Relaxed structures: NaPoSe2

Films of NaPoSe2 with (101) faces were cut to different thicknesses. Each has the bulk's composition, and bare surfaces. Indices refer to the conventional cell of the ordered crystal (I41/amd). The in-plane lattice was held at the bulk's, and all atoms relaxed.

The (101) surface of NaPoSe2 (I41/amd), 5.3 Å film, relaxed in r2SCAN:
8
Lattice="6.0338 0 0 -3.0169 6.6724 0 0 0 17.0052" pbc="T T F"
Se 0 5.173 6.556
Na 3.017 5.335 6.741
Se 3.017 2.612 7.73
Po 0 2.823 7.771
Po 0 6.605 9.234
Se 0 0.144 9.276
Na 3.017 4.093 10.264
Se 0 4.255 10.449

The (101) surface of NaPoSe2 (I41/amd), 5.3 Å film, relaxed in PBEsol:
8
Lattice="5.9815 0 0 -2.9908 6.6395 0 0 0 17.0052" pbc="T T F"
Se 0 5.157 6.572
Na 2.991 5.322 6.747
Se 2.991 2.58 7.723
Po 0 2.797 7.837
Po 0 6.585 9.169
Se 0 0.162 9.282
Na 2.991 4.06 10.259
Se 0 4.225 10.433

The (101) surface of NaPoSe2 (I41/amd), 10.7 Å film, relaxed in r2SCAN:
16
Lattice="6.0338 0 0 -3.0169 6.6724 0 0 0 22.3455" pbc="T T F"
Se 0 5.251 6.662
Na 3.017 5.286 6.741
Po 0 2.814 7.844
Se 3.017 2.565 7.853
Se 0 0.145 9.165
Po 3.017 0.064 9.173
Na 3.017 4.078 10.478
Se 0 4.158 10.474
Se 3.017 1.305 11.872
Na 0 1.385 11.867
Se 3.017 5.318 13.181
Po 0 5.4 13.172
Po 3.017 2.65 14.502
Se 0 2.899 14.492
Na 0 0.177 15.605
Se 3.017 0.212 15.684

The (101) surface of NaPoSe2 (I41/amd), 10.7 Å film, relaxed in PBEsol:
16
Lattice="5.9815 0 0 -2.9908 6.6395 0 0 0 22.3455" pbc="T T F"
Se 0 5.23 6.692
Na 2.991 5.277 6.759
Se 2.991 2.549 7.861
Po 0 2.794 7.885
Po 2.991 0.058 9.184
Se 0 0.161 9.183
Se 0 4.138 10.474
Na 2.991 4.051 10.467
Se 2.991 1.298 11.872
Na 0 1.386 11.878
Se 2.991 5.276 13.162
Po 0 5.378 13.162
Po 2.991 2.643 14.461
Se 0 2.888 14.485
Na 0 0.16 15.586
Se 2.991 0.207 15.653

The (101) surface of NaPoSe2 (I41/amd), 16.0 Å film, relaxed in r2SCAN:
24
Lattice="6.0338 0 0 -3.0169 6.6724 0 0 0 27.6858" pbc="T T F"
Se 0 5.25 6.663
Na 3.017 5.259 6.674
Po 0 2.637 7.66
Se 3.017 2.512 7.818
Po 0 6.646 9.104
Se 0 0.033 9.151
Na 3.017 3.987 10.472
Se 0 4.155 10.596
Se 3.017 1.268 11.834
Na 0 1.364 11.834
Po 0 5.399 13.067
Se 3.017 5.324 13.218
Se 0 2.847 14.467
Po 3.017 2.772 14.619
Na 0 0.135 15.852
Se 3.017 0.231 15.852
Se 3.017 4.017 17.09
Na 0 4.184 17.214
Se 0 1.466 18.535
Po 3.017 1.525 18.582
Se 0 5.66 19.867
Po 3.017 5.534 20.025
Na 0 2.912 21.012
Se 3.017 2.921 21.023

The (101) surface of NaPoSe2 (I41/amd), 16.0 Å film, relaxed in PBEsol:
24
Lattice="5.9815 0 0 -2.9908 6.6395 0 0 0 27.6858" pbc="T T F"
Se 0 5.275 6.747
Na 2.991 5.286 6.776
Se 2.991 2.518 7.861
Po 0 2.728 7.896
Po 2.991 0.043 9.189
Se 0 0.134 9.221
Na 2.991 4.003 10.499
Se 0 4.117 10.551
Se 2.991 1.292 11.873
Na 0 1.378 11.898
Po 0 5.367 13.123
Se 2.991 5.263 13.217
Se 0 2.868 14.469
Po 2.991 2.764 14.562
Na 0 0.113 15.788
Se 2.991 0.2 15.813
Se 2.991 4.014 17.135
Na 0 4.128 17.187
Se 0 1.358 18.465
Po 2.991 1.448 18.497
Po 2.991 5.403 19.79
Se 0 5.613 19.825
Na 0 2.845 20.909
Se 2.991 2.855 20.939
